Relaxed structures from a DFT study of one H2 molecule in amorphous SiOₓ with x = 1.75 (modelled as Si40O70)

They can include metastable forms, forms that only their symmetry keeps from distorting, and reference structures, such as a clean host or a free molecule. Many lattices were held, and may come from another functional. Learned potentials proposed many of the starting structures, and made any amorphous part.

A cell of the film with one added H2 (2 H, 70 O and 40 Si atoms), relaxed in r2SCAN+rVV10:
112
Lattice="11.7661 0.1182 -0.249 0.117 11.8672 0.2287 -0.248 0.2287 11.9931" pbc="T T T"
O 10.881 8.273 0.174
O 5.748 10.903 0.322
O 3.343 0.411 0.567
Si 9.455 7.743 0.742
O 8.227 1.318 0.971
O 0.271 5.305 1.027
O 4.893 8.102 1.008
O 4.69 4.219 1.098
Si 4.852 11.711 1.417
O 9.763 6.414 1.635
O 8.732 8.906 1.595
O 5.726 0.986 1.786
Si 11.182 5.728 2.111
Si 7.298 0.761 2.196
O 6.014 6.228 2.345
H 1.281 11.1 2.34
Si 5.527 4.69 2.376
O 6.848 3.783 2.508
Si 5.355 7.709 2.52
H 1.132 10.398 2.543
O 4.464 10.736 2.643
O 7.695 11.054 2.684
O 11.015 4.281 2.84
Si 7.955 9.471 2.898
O 6.55 8.679 3.069
O 2.064 7.157 3.459
O 11.482 8.71 3.471
O 7.59 1.567 3.571
O 4.582 4.5 3.675
Si 0.466 7.116 3.804
O 10.401 1.833 3.885
Si 7.477 3.159 3.862
Si 3.498 7.713 4.012
Si 10.42 3.453 4.103
O 8.863 3.872 4.194
O 8.932 9.229 4.173
Si 4.026 10.64 4.184
O 3.198 9.272 4.374
O 10.749 11.087 4.438
Si 10.496 9.495 4.525
O 3.068 11.861 4.624
Si 10.844 0.651 4.908
O 6.557 3.524 5.141
Si 5.011 4.021 5.176
O 5.328 10.549 5.156
O 0.64 0.883 5.36
O 0.254 6.674 5.375
O 3.943 6.946 5.372
O 4.157 2.681 5.462
Si 2.121 0.407 5.743
O 10.868 8.949 6.017
Si 11.204 4.015 6.213
O 10.069 0.671 6.356
O 0.991 4.344 6.479
Si 4.4 5.858 6.49
Si 0.266 7.732 6.617
O 1.741 8.406 6.561
Si 3.311 2.107 6.738
O 10.164 5.14 6.746
O 6.612 8.796 6.712
Si 5.551 10.022 6.675
O 2.058 10.991 6.936
O 8.003 6.504 7.132
O 11.14 2.801 7.303
O 4.146 9.463 7.297
O 3.165 5.363 7.426
Si 2.53 9.531 7.406
Si 2.228 4.03 7.477
O 5.441 6.562 7.505
O 6.107 11.29 7.507
Si 6.785 7.452 7.613
Si 10.196 1.557 7.743
O 4.327 1.447 7.831
Si 9.031 5.473 7.847
O 6.915 1.823 8.007
O 0.03 7.104 8.074
Si 5.724 0.738 8.187
O 8.287 4.114 8.358
Si 8.238 2.506 8.671
O 10.971 0.779 8.946
O 2.005 9.317 8.908
O 1.667 3.814 8.971
O 9.733 6.24 9.1
O 7.072 7.888 9.131
Si 11.157 7.009 9.309
O 5.748 12.109 9.945
O 2.382 1.613 10.243
O 8.155 2.28 10.302
Si 2.223 3.204 10.347
O 10.938 10.319 10.259
O 0.342 5.903 10.427
Si 2.461 9.348 10.445
O 3.783 8.46 10.56
Si 11.085 11.892 10.614
O 3.66 3.906 10.671
Si 7.031 8.399 10.66
O 7.262 10.015 10.673
Si 11.377 8.843 10.759
O 2.835 10.87 10.821
Si 6.605 11.426 11.141
Si 2.173 0.362 11.245
O 9.719 0.459 11.309
O 4.922 6.227 11.265
O 1.223 8.787 11.331
Si 8.216 1.07 11.417
O 1.156 3.649 11.498
O 8.23 7.654 11.48
Si 4.962 7.846 11.474
Si 3.874 5.104 11.74
O 0.685 12.079 11.696
Si 0.954 5.252 11.765
O 2.449 5.839 12.024

A cell of the film with one added H2 (2 H, 70 O and 40 Si atoms), relaxed in r2SCAN+rVV10:
112
Lattice="11.7661 0.1182 -0.249 0.117 11.8672 0.2287 -0.248 0.2287 11.9931" pbc="T T T"
O 10.861 8.419 0.162
O 5.731 11.053 0.317
O 3.324 0.555 0.571
Si 9.434 7.891 0.729
O 8.21 1.462 0.965
O 0.245 5.448 1.017
O 4.884 8.249 1.002
O 4.687 4.358 1.09
Si 4.837 11.857 1.415
O 9.742 6.565 1.626
O 8.711 9.055 1.58
O 5.71 1.133 1.786
Si 11.16 5.88 2.102
Si 7.284 0.906 2.193
O 6.014 6.373 2.325
Si 5.525 4.835 2.365
O 6.843 3.926 2.506
Si 5.348 7.849 2.512
O 4.452 10.878 2.638
O 7.679 11.199 2.68
H 2.175 2.455 2.846
H 1.829 3.11 2.764
O 10.988 4.436 2.834
Si 7.942 9.616 2.889
O 6.538 8.823 3.067
O 2.054 7.291 3.446
O 11.483 8.867 3.458
O 7.581 1.709 3.567
O 4.578 4.659 3.665
Si 0.455 7.268 3.79
O 10.391 1.982 3.881
Si 7.465 3.3 3.861
Si 3.486 7.848 4.002
Si 10.407 3.602 4.099
O 8.848 4.014 4.203
O 8.928 9.373 4.158
Si 4.006 10.781 4.177
O 2.916 0.131 4.372
O 3.186 9.409 4.359
O 10.736 11.239 4.427
Si 10.491 9.646 4.51
Si 10.828 0.799 4.906
O 6.538 3.661 5.136
Si 4.995 4.165 5.163
O 5.3 10.704 5.16
O 0.622 1.026 5.369
O 4.133 2.826 5.436
O 0.241 6.825 5.362
O 3.926 7.086 5.368
Si 2.107 0.55 5.733
O 10.86 9.101 6.004
Si 11.194 4.162 6.206
O 10.052 0.817 6.355
O 0.98 4.493 6.474
Si 4.387 5.998 6.483
Si 0.254 7.881 6.606
O 1.73 8.551 6.557
Si 3.299 2.251 6.72
O 10.153 5.286 6.739
O 6.597 8.94 6.697
Si 5.536 10.166 6.673
O 2.058 11.135 6.931
O 7.993 6.651 7.125
O 11.128 2.947 7.295
O 4.136 9.6 7.301
O 3.157 5.503 7.425
Si 2.519 9.674 7.405
Si 2.217 4.17 7.469
O 5.432 6.703 7.493
O 6.097 11.43 7.508
Si 6.772 7.597 7.601
Si 10.186 1.704 7.741
O 4.322 1.597 7.811
Si 9.02 5.618 7.84
O 6.908 1.964 8.003
O 0.013 7.251 8.061
Si 5.713 0.884 8.18
O 8.274 4.259 8.35
Si 8.228 2.652 8.667
O 10.964 0.93 8.947
O 1.988 9.465 8.905
O 1.654 3.948 8.961
O 9.723 6.382 9.094
O 7.055 8.038 9.119
Si 11.145 7.155 9.298
O 5.609 0.394 9.711
O 2.356 1.752 10.247
O 10.923 10.465 10.248
O 8.142 2.429 10.299
Si 2.2 3.344 10.343
O 0.337 6.055 10.417
Si 2.444 9.494 10.443
Si 7.011 8.546 10.648
O 3.764 8.604 10.557
Si 11.07 12.036 10.611
O 3.637 4.045 10.67
Si 11.36 8.988 10.748
O 7.238 10.163 10.662
O 2.817 11.014 10.825
Si 6.585 11.575 11.133
Si 2.151 0.504 11.252
O 9.7 0.6 11.302
O 4.898 6.37 11.258
O 1.205 8.932 11.327
Si 8.199 1.216 11.411
O 0.548 0.344 11.481
O 1.129 3.793 11.487
O 8.21 7.802 11.467
Si 4.944 7.989 11.467
Si 3.856 5.243 11.739
Si 0.934 5.396 11.758
O 2.43 5.973 12.034

A cell of the film with one added H2 (2 H, 70 O and 40 Si atoms), relaxed in r2SCAN+rVV10:
112
Lattice="11.5851 -0.0568 -0.227 -0.0569 11.7447 0.1426 -0.2268 0.1419 12.2614" pbc="T T T"
Si 4.263 2.943 -0.047
Si 6.393 4.802 0.015
O 3.623 4.373 0.395
Si 9.379 4.505 0.353
O 2.705 6.897 0.447
Si 2.452 8.487 0.377
O 10.246 5.836 0.635
O 7.335 7.956 0.56
Si 2.377 5.336 0.695
O 10.807 8.398 0.747
O 5.013 11.335 0.737
O 3.887 1.837 1.084
O 6.077 5.212 1.55
Si 10.461 7.104 1.629
O 9.031 3.771 1.744
Si 4.352 0.45 1.777
O 2.011 9.031 1.84
O 1.955 5.11 2.228
Si 7.576 7.827 2.157
O 9.117 7.399 2.469
O 3.032 11.358 2.523
Si 6.309 6.086 2.896
O 0.05 6.801 2.91
O 7.24 9.25 2.866
O 5.308 0.8 3.036
Si 2.751 9.842 3.016
Si 9.817 3.562 3.139
O 11.336 4.135 3.056
Si 0.806 5.416 3.305
O 4.182 9.094 3.274
O 9.945 1.957 3.381
O 4.848 6.502 3.527
O 7.16 5.338 4.056
Si 4.558 7.889 4.315
O 1.901 9.743 4.401
Si 7.008 9.432 4.459
Si 5.743 0.522 4.572
Si 8.45 4.557 4.721
O 6.591 10.943 4.744
Si 10.158 1.184 4.781
O 1.465 5.551 4.768
O 9.636 11.398 4.759
O 5.936 8.36 5.028
O 6.62 1.757 5.122
O 8.386 9.136 5.237
O 0.128 1.274 5.417
O 3.363 7.787 5.391
O 4.479 0.237 5.536
Si 7.766 2.658 5.83
Si 2.29 8.95 5.786
O 9.222 1.893 5.913
Si 9.239 10.331 5.899
O 1.776 3.249 6.045
Si 1.327 4.801 6.194
O 11.338 4.756 6.397
Si 9.855 5.457 6.436
O 10.168 7.057 6.435
Si 1.151 1.835 6.524
O 1.036 8.223 6.487
O 10.575 9.702 6.514
O 2.318 0.784 6.819
O 2.997 10.007 6.792
Si 11.148 8.256 6.922
O 8.36 11.072 7.036
Si 3.534 11.534 6.977
O 7.29 3.034 7.336
O 2.32 5.508 7.258
O 9.098 4.969 7.808
O 0.304 2.047 7.877
O 6.402 0.074 8.449
Si 7.921 4.033 8.449
Si 7.595 10.812 8.42
O 11.2 8.222 8.528
O 7.021 9.282 8.453
Si 3.02 5.514 8.718
Si 4.819 0.142 8.844
O 4.421 6.34 8.752
O 6.723 4.964 9
H 0.635 11.007 8.953
O 3.368 3.999 9.171
O 4.494 1.675 9.27
Si 0.5 2.469 9.407
O 0.406 4.077 9.527
O 8.754 7.601 9.534
H 1.091 10.909 9.535
O 8.527 3.079 9.598
Si 5.839 6.21 9.568
Si 7.207 8.151 9.64
O 8.68 11.038 9.596
O 1.944 6.159 9.76
Si 10.347 7.729 9.82
O 10.865 1.791 10.011
O 1.925 1.942 9.97
Si 3.414 2.618 10.023
O 10.893 6.231 10.132
O 4.496 10.979 10.323
Si 0.646 5.406 10.403
Si 9.529 2.414 10.667
O 5.468 5.884 11.14
Si 9.001 11.291 11.168
O 8.884 1.114 11.392
Si 10.994 9.128 11.548
O 10.477 10.675 11.469
O 1.029 9.066 11.639
O 9.948 3.591 11.694
Si 6.84 9.262 11.703
Si 4.776 10.348 11.814
O 0.966 5.04 11.944
O 7.746 5.043 11.938
O 7.917 10.461 12.027
O 5.644 3.405 12.137
O 3.583 9.304 12.124

A cell of the film with one added H2 (2 H, 70 O and 40 Si atoms), relaxed in r2SCAN+rVV10:
112
Lattice="11.5851 -0.0568 -0.227 -0.0569 11.7447 0.1426 -0.2268 0.1419 12.2614" pbc="T T T"
Si 4.267 2.948 -0.046
Si 6.396 4.813 0.011
O 3.62 4.376 0.39
Si 9.38 4.523 0.363
O 2.72 6.907 0.446
Si 2.464 8.496 0.374
O 10.24 5.859 0.643
O 7.344 7.967 0.566
Si 2.383 5.348 0.696
O 5.024 11.343 0.743
O 10.827 8.414 0.756
O 3.897 1.844 1.089
O 6.08 5.232 1.543
Si 10.469 7.123 1.639
Si 4.362 0.456 1.782
O 9.027 3.796 1.757
O 2.023 9.039 1.838
O 1.964 5.125 2.231
Si 7.584 7.845 2.164
O 9.129 7.436 2.481
O 3.043 11.361 2.528
Si 6.32 6.095 2.894
O 0.055 6.808 2.92
O 7.229 9.264 2.874
O 5.316 0.804 3.043
Si 2.76 9.844 3.019
Si 9.824 3.572 3.145
O 11.342 4.143 3.05
Si 0.813 5.422 3.308
O 4.189 9.092 3.278
O 9.953 1.966 3.378
O 4.856 6.501 3.53
O 7.172 5.341 4.048
Si 4.563 7.886 4.319
O 1.91 9.742 4.403
Si 7.002 9.437 4.469
Si 5.74 0.531 4.582
Si 8.455 4.563 4.73
O 9.631 11.404 4.748
Si 10.161 1.188 4.777
O 1.474 5.543 4.772
O 6.573 10.941 4.769
O 5.938 8.357 5.036
O 6.629 1.758 5.131
O 8.386 9.141 5.238
O 0.13 1.272 5.422
O 3.366 7.781 5.392
O 4.466 0.269 5.542
H 4.759 4.469 5.728
Si 7.773 2.662 5.838
Si 2.3 8.95 5.789
O 9.228 1.898 5.91
Si 9.246 10.335 5.891
O 1.777 3.243 6.065
Si 1.328 4.797 6.201
H 4.95 4.079 6.335
O 11.336 4.752 6.393
Si 9.86 5.462 6.445
Si 1.145 1.829 6.538
O 10.182 7.061 6.458
O 1.049 8.227 6.498
O 10.589 9.706 6.487
O 2.303 0.77 6.849
O 3.017 10.008 6.789
Si 11.159 8.27 6.926
O 8.377 11.074 7.036
Si 3.536 11.541 6.983
O 2.309 5.513 7.268
O 7.309 3.026 7.35
O 9.107 4.973 7.817
O 0.291 2.049 7.887
O 6.411 0.083 8.437
Si 7.606 10.821 8.418
Si 7.931 4.036 8.458
O 11.205 8.269 8.536
O 7.029 9.292 8.455
Si 3.028 5.522 8.719
O 4.428 6.349 8.745
Si 4.831 0.151 8.843
O 6.726 4.967 8.997
O 3.381 4.009 9.175
O 4.505 1.686 9.262
Si 0.506 2.481 9.413
O 0.421 4.089 9.53
O 8.763 7.613 9.535
O 8.537 3.092 9.616
Si 5.846 6.217 9.562
Si 7.216 8.159 9.64
O 8.684 11.052 9.599
O 1.96 6.17 9.769
Si 10.356 7.748 9.822
O 10.879 1.809 10.033
O 1.935 1.946 9.958
Si 3.423 2.623 10.02
O 10.905 6.248 10.117
O 4.517 10.994 10.327
Si 0.656 5.421 10.404
Si 9.539 2.427 10.684
O 5.472 5.893 11.134
Si 9.012 11.302 11.17
O 8.893 1.123 11.401
O 10.491 10.687 11.465
O 1.041 9.074 11.636
Si 11.007 9.139 11.553
O 9.954 3.604 11.714
Si 6.851 9.271 11.705
Si 4.789 10.359 11.817
O 0.963 5.061 11.949
O 7.75 5.053 11.937
O 7.932 10.465 12.029
O 5.647 3.416 12.137
O 3.596 9.314 12.123

A cell of the film with one added H2 (2 H, 70 O and 40 Si atoms), relaxed in r2SCAN+rVV10:
112
Lattice="11.5851 -0.0568 -0.227 -0.0569 11.7447 0.1426 -0.2268 0.1419 12.2614" pbc="T T T"
Si 4.265 2.938 -0.045
Si 6.393 4.803 0.012
O 3.619 4.365 0.394
Si 9.379 4.515 0.354
O 2.714 6.896 0.437
Si 2.462 8.487 0.371
O 10.245 5.847 0.634
O 7.334 7.962 0.569
Si 2.377 5.337 0.684
O 5.012 11.338 0.723
O 10.819 8.404 0.757
O 3.898 1.839 1.096
O 6.079 5.209 1.548
Si 10.464 7.109 1.636
O 9.028 3.781 1.745
Si 4.362 0.444 1.775
O 2.03 9.024 1.84
O 1.948 5.112 2.214
Si 7.576 7.832 2.166
O 9.119 7.408 2.474
O 3.04 11.355 2.524
Si 6.311 6.082 2.894
O 0.048 6.797 2.919
O 7.234 9.252 2.883
O 5.332 0.773 3.028
O 11.335 4.13 3.048
Si 2.76 9.838 3.019
Si 9.815 3.563 3.138
Si 0.806 5.409 3.301
O 4.193 9.096 3.285
O 9.94 1.958 3.378
O 4.847 6.5 3.518
H 3.991 3.524 3.631
O 7.161 5.339 4.057
H 4.278 3.579 4.317
Si 4.56 7.88 4.316
O 1.905 9.734 4.401
Si 7 9.424 4.478
Si 5.738 0.519 4.575
Si 8.451 4.559 4.724
O 9.612 11.399 4.748
Si 10.148 1.18 4.776
O 1.476 5.526 4.761
O 6.568 10.927 4.785
O 5.936 8.34 5.038
O 6.623 1.751 5.122
O 8.381 9.129 5.251
O 0.118 1.258 5.418
O 3.361 7.77 5.385
O 4.455 0.269 5.526
Si 7.765 2.658 5.831
Si 2.299 8.941 5.785
O 9.219 1.893 5.911
Si 9.245 10.327 5.893
O 1.771 3.224 6.055
Si 1.334 4.781 6.19
O 11.345 4.749 6.391
Si 9.865 5.453 6.442
Si 1.136 1.813 6.531
O 10.184 7.053 6.462
O 1.052 8.216 6.502
O 10.597 9.7 6.471
O 2.293 0.752 6.841
O 3.023 9.997 6.781
Si 11.16 8.265 6.924
O 8.387 11.064 7.047
Si 3.533 11.534 6.971
O 2.337 5.486 7.246
O 7.289 3.033 7.338
O 9.109 4.957 7.81
O 0.284 2.033 7.881
O 6.408 0.08 8.428
Si 7.602 10.815 8.421
Si 7.927 4.028 8.451
O 11.198 8.278 8.534
O 7.022 9.288 8.46
Si 3.032 5.507 8.708
O 4.432 6.335 8.742
Si 4.828 0.142 8.833
O 6.734 4.965 9.004
O 3.378 3.998 9.18
O 4.497 1.672 9.267
Si 0.499 2.47 9.405
O 0.413 4.079 9.514
O 8.761 7.607 9.531
O 8.529 3.072 9.601
Si 5.846 6.211 9.567
Si 7.214 8.154 9.643
O 8.673 11.048 9.608
O 1.952 6.163 9.74
Si 10.353 7.744 9.818
O 10.873 1.798 10.027
O 1.927 1.938 9.956
Si 3.417 2.611 10.022
O 10.905 6.243 10.103
O 4.512 10.973 10.31
Si 0.654 5.412 10.384
Si 9.533 2.418 10.676
O 5.468 5.886 11.138
Si 9.004 11.296 11.178
O 8.891 1.118 11.406
O 10.483 10.678 11.469
O 1.034 9.07 11.641
Si 11 9.131 11.555
O 9.949 3.602 11.696
Si 6.848 9.265 11.707
Si 4.782 10.348 11.804
O 0.968 5.049 11.926
O 7.747 5.05 11.936
O 7.924 10.462 12.039
O 5.644 3.407 12.132
O 3.592 9.303 12.114

A cell of the film with one added H2 (2 H, 70 O and 40 Si atoms), relaxed in r2SCAN+rVV10:
112
Lattice="11.5851 -0.0568 -0.227 -0.0569 11.7447 0.1426 -0.2268 0.1419 12.2614" pbc="T T T"
Si 6.4 4.806 0.022
O 3.627 4.366 0.4
Si 9.384 4.51 0.362
O 2.707 6.89 0.435
Si 2.46 8.482 0.379
O 10.261 5.835 0.642
O 7.341 7.949 0.56
Si 2.381 5.331 0.692
O 5.042 11.324 0.75
O 10.826 8.395 0.756
O 3.899 1.822 1.053
O 6.084 5.205 1.56
Si 10.473 7.103 1.638
Si 4.359 0.446 1.77
O 9.028 3.78 1.753
O 2.016 9.011 1.847
O 1.957 5.116 2.226
Si 7.583 7.826 2.158
O 9.123 7.398 2.469
O 3.034 11.347 2.499
Si 6.315 6.086 2.901
O 0.054 6.799 2.929
O 7.244 9.251 2.862
O 5.292 0.812 3.042
Si 2.756 9.837 3.011
Si 9.818 3.568 3.146
O 11.336 4.136 3.054
Si 0.812 5.41 3.311
O 4.189 9.095 3.273
H 2.04 2.009 3.387
O 9.947 1.964 3.388
H 2.547 2.54 3.506
O 4.853 6.503 3.528
O 7.164 5.347 4.067
Si 4.563 7.891 4.314
O 1.911 9.75 4.4
Si 7.009 9.44 4.454
Si 5.738 0.53 4.574
Si 8.453 4.563 4.732
O 6.586 10.95 4.733
Si 10.16 1.194 4.789
O 1.48 5.521 4.771
O 9.641 11.408 4.766
O 5.939 8.367 5.027
O 6.62 1.763 5.123
O 8.387 9.146 5.234
O 0.131 1.292 5.425
O 3.363 7.786 5.385
O 4.48 0.248 5.548
Si 7.766 2.664 5.836
Si 2.295 8.952 5.784
O 9.222 1.901 5.92
Si 9.241 10.338 5.901
O 1.785 3.248 6.118
Si 1.334 4.802 6.213
O 11.343 4.766 6.406
Si 9.859 5.463 6.449
O 10.171 7.064 6.461
O 1.037 8.23 6.483
O 10.575 9.708 6.515
Si 1.147 1.826 6.552
O 2.309 0.764 6.84
O 3.011 10.001 6.793
Si 11.155 8.267 6.93
O 8.357 11.075 7.037
Si 3.538 11.531 6.985
O 7.289 3.035 7.343
O 2.329 5.533 7.259
O 9.101 4.968 7.816
O 0.284 2.013 7.899
Si 7.602 10.806 8.424
Si 7.93 4.027 8.458
O 11.22 8.25 8.538
O 7.034 9.274 8.452
O 6.351 11.808 8.604
Si 3.035 5.516 8.716
O 4.438 6.338 8.757
Si 4.825 0.136 8.853
O 6.734 4.952 9.025
O 3.378 3.995 9.15
O 4.508 1.674 9.269
Si 0.507 2.461 9.419
O 0.417 4.071 9.521
O 8.772 7.601 9.534
O 8.548 3.065 9.596
Si 5.853 6.207 9.578
Si 7.224 8.146 9.641
O 8.689 11.031 9.599
O 1.962 6.152 9.767
Si 10.365 7.733 9.824
O 1.941 1.937 9.96
Si 3.426 2.621 10.012
O 10.889 1.789 10.051
O 10.911 6.232 10.121
O 4.497 10.979 10.335
Si 0.659 5.399 10.4
Si 9.539 2.409 10.68
O 5.473 5.892 11.151
Si 9.008 11.285 11.171
O 8.887 1.108 11.397
O 10.486 10.672 11.472
O 1.042 9.074 11.641
Si 11.007 9.127 11.555
O 9.946 3.59 11.706
Si 6.85 9.256 11.702
Si 4.787 10.342 11.821
O 0.971 5.026 11.941
O 7.754 5.055 11.946
O 7.927 10.453 12.031
O 5.654 3.41 12.133
O 3.597 9.299 12.142
Si 4.047 3.086 12.203

A cell of the film with one added H2 (2 H, 70 O and 40 Si atoms), relaxed in r2SCAN+rVV10:
112
Lattice="11.5851 -0.0568 -0.227 -0.0569 11.7447 0.1426 -0.2268 0.1419 12.2614" pbc="T T T"
Si 6.426 4.792 0.001
Si 9.415 4.498 0.338
O 3.65 4.365 0.372
O 2.748 6.894 0.437
Si 2.489 8.483 0.365
O 7.371 7.938 0.538
O 10.284 5.83 0.612
Si 2.412 5.334 0.68
O 10.844 8.392 0.735
O 5.053 11.333 0.726
O 3.919 1.833 1.069
O 6.107 5.197 1.537
Si 10.497 7.094 1.611
O 9.068 3.772 1.733
Si 4.386 0.446 1.762
O 2.042 9.027 1.827
Si 7.61 7.811 2.136
O 1.99 5.105 2.212
O 9.15 7.382 2.449
O 3.064 11.355 2.506
O 7.273 9.236 2.84
Si 6.339 6.074 2.88
O 0.084 6.793 2.895
O 5.341 0.799 3.022
O 11.372 4.13 3.045
Si 2.782 9.839 3.002
Si 9.852 3.561 3.129
Si 0.842 5.409 3.291
O 4.215 9.094 3.258
O 9.98 1.957 3.369
O 4.879 6.502 3.507
H 4.424 3.31 3.676
O 7.188 5.33 4.043
H 3.975 3.686 4.136
Si 4.592 7.888 4.297
Si 7.044 9.425 4.433
O 1.935 9.741 4.388
Si 5.78 0.516 4.556
Si 8.481 4.554 4.71
O 6.628 10.936 4.713
O 9.666 11.399 4.741
Si 10.194 1.181 4.768
O 1.506 5.54 4.752
O 5.971 8.357 5.008
O 6.664 1.745 5.107
O 8.424 9.13 5.209
O 0.166 1.267 5.402
O 3.398 7.784 5.374
O 4.52 0.228 5.525
Si 7.804 2.652 5.818
Si 2.325 8.946 5.772
O 9.262 1.892 5.902
Si 9.273 10.326 5.876
O 1.807 3.243 6.04
Si 1.359 4.796 6.182
O 11.37 4.754 6.38
Si 9.887 5.455 6.427
O 10.203 7.055 6.44
Si 1.185 1.825 6.514
O 1.071 8.218 6.474
O 10.611 9.699 6.486
O 2.355 0.776 6.813
O 3.033 10.001 6.78
Si 11.184 8.259 6.911
O 8.389 11.059 7.014
Si 3.574 11.528 6.965
O 2.355 5.504 7.242
O 7.324 3.024 7.323
O 9.132 4.96 7.796
O 0.334 2.034 7.865
O 6.441 0.066 8.436
Si 7.957 4.022 8.437
O 7.051 9.273 8.434
Si 7.63 10.8 8.401
O 11.237 8.249 8.52
Si 3.056 5.504 8.702
O 4.458 6.327 8.737
Si 4.859 0.135 8.833
O 6.759 4.951 8.991
O 3.398 3.988 9.153
O 4.534 1.669 9.255
Si 0.536 2.458 9.394
O 0.448 4.066 9.517
O 8.79 7.599 9.515
O 8.565 3.067 9.583
Si 5.876 6.199 9.555
Si 7.241 8.143 9.622
O 8.717 11.022 9.576
O 1.983 6.153 9.745
Si 10.383 7.728 9.803
O 1.962 1.923 9.946
O 10.904 1.781 10.003
Si 3.448 2.607 10.005
O 10.928 6.226 10.094
O 4.538 10.974 10.314
Si 0.682 5.402 10.385
Si 9.565 2.402 10.654
O 5.503 5.877 11.127
Si 9.039 11.278 11.148
O 8.917 1.1 11.373
O 10.518 10.666 11.446
Si 11.032 9.118 11.534
O 1.067 9.055 11.623
O 9.981 3.579 11.683
Si 6.876 9.251 11.686
Si 4.815 10.344 11.805
O 0.994 5.049 11.93
O 7.78 5.033 11.925
O 7.959 10.444 12.009
O 5.674 3.397 12.119
O 3.62 9.304 12.119
Si 4.066 3.078 12.197

A cell of the film with one added H2 (2 H, 70 O and 40 Si atoms), relaxed in r2SCAN+rVV10:
112
Lattice="11.5851 -0.0568 -0.227 -0.0569 11.7447 0.1426 -0.2268 0.1419 12.2614" pbc="T T T"
Si 4.248 2.944 -0.035
Si 6.376 4.817 0.021
Si 9.395 4.552 0.33
O 3.603 4.373 0.397
O 2.687 6.896 0.425
Si 2.441 8.488 0.397
O 10.253 5.894 0.59
O 7.338 7.97 0.57
Si 2.36 5.339 0.69
O 10.803 8.444 0.784
O 4.998 11.342 0.774
O 3.882 1.847 1.111
O 6.045 5.231 1.551
Si 10.457 7.126 1.632
O 9.115 3.819 1.729
Si 4.303 0.444 1.801
O 2.002 8.981 1.878
H 7.219 2.478 2.189
O 1.941 5.123 2.225
Si 7.568 7.832 2.167
O 9.105 7.383 2.472
O 2.96 11.348 2.497
H 6.688 2.667 2.671
Si 6.287 6.1 2.898
O 0.034 6.8 2.918
O 7.237 9.253 2.884
Si 2.718 9.838 3.035
O 5.21 0.757 3.1
O 11.357 4.137 3.118
Si 9.832 3.583 3.151
Si 0.811 5.429 3.322
O 4.168 9.13 3.311
O 9.932 1.974 3.382
O 4.828 6.528 3.531
O 7.139 5.343 4.051
Si 4.543 7.909 4.334
O 1.874 9.744 4.425
Si 6.999 9.436 4.476
Si 5.703 0.503 4.617
Si 8.429 4.562 4.72
Si 10.131 1.196 4.781
O 1.489 5.571 4.776
O 6.582 10.946 4.763
O 9.603 11.413 4.76
O 5.926 8.365 5.045
O 6.571 1.753 5.15
O 8.375 9.142 5.257
O 0.101 1.278 5.423
O 3.35 7.8 5.411
O 4.46 0.202 5.599
Si 7.73 2.665 5.828
Si 2.261 8.946 5.809
O 9.188 1.904 5.909
Si 9.228 10.345 5.906
O 1.753 3.251 6.047
Si 1.323 4.811 6.196
O 11.331 4.784 6.386
Si 9.84 5.466 6.445
Si 1.124 1.839 6.529
O 10.136 7.07 6.483
O 1.011 8.201 6.501
O 10.576 9.717 6.493
O 2.284 0.783 6.845
O 2.942 9.999 6.836
Si 11.126 8.273 6.939
Si 3.491 11.522 7.025
O 8.358 11.082 7.053
O 7.256 3.053 7.332
O 2.322 5.499 7.266
O 9.094 4.955 7.814
O 0.27 2.059 7.876
O 6.371 0.07 8.447
Si 7.902 4.035 8.45
Si 7.581 10.826 8.431
O 11.175 8.293 8.549
O 7.023 9.291 8.465
Si 3.021 5.517 8.725
O 4.419 6.347 8.754
Si 4.796 0.139 8.872
O 6.721 4.981 9.012
O 3.368 4.006 9.194
O 4.48 1.676 9.287
Si 0.481 2.484 9.404
O 0.398 4.092 9.517
O 8.492 3.062 9.592
Si 5.835 6.226 9.576
O 8.748 7.618 9.571
O 8.65 11.075 9.616
Si 7.201 8.168 9.658
O 1.944 6.169 9.762
Si 10.343 7.758 9.841
O 10.849 1.806 10.012
O 1.906 1.947 9.957
Si 3.396 2.618 10.035
O 10.898 6.256 10.111
Si 0.641 5.418 10.396
O 4.489 10.987 10.361
Si 9.513 2.432 10.664
O 5.459 5.905 11.147
Si 8.987 11.318 11.186
O 8.881 1.142 11.419
O 10.465 10.698 11.473
Si 10.988 9.155 11.574
O 9.94 3.64 11.65
O 1.024 9.103 11.668
Si 6.834 9.282 11.722
O 0.95 5.04 11.937
Si 4.767 10.355 11.851
O 7.733 5.061 11.961
O 7.907 10.485 12.048
O 5.625 3.423 12.126
O 3.579 9.309 12.167
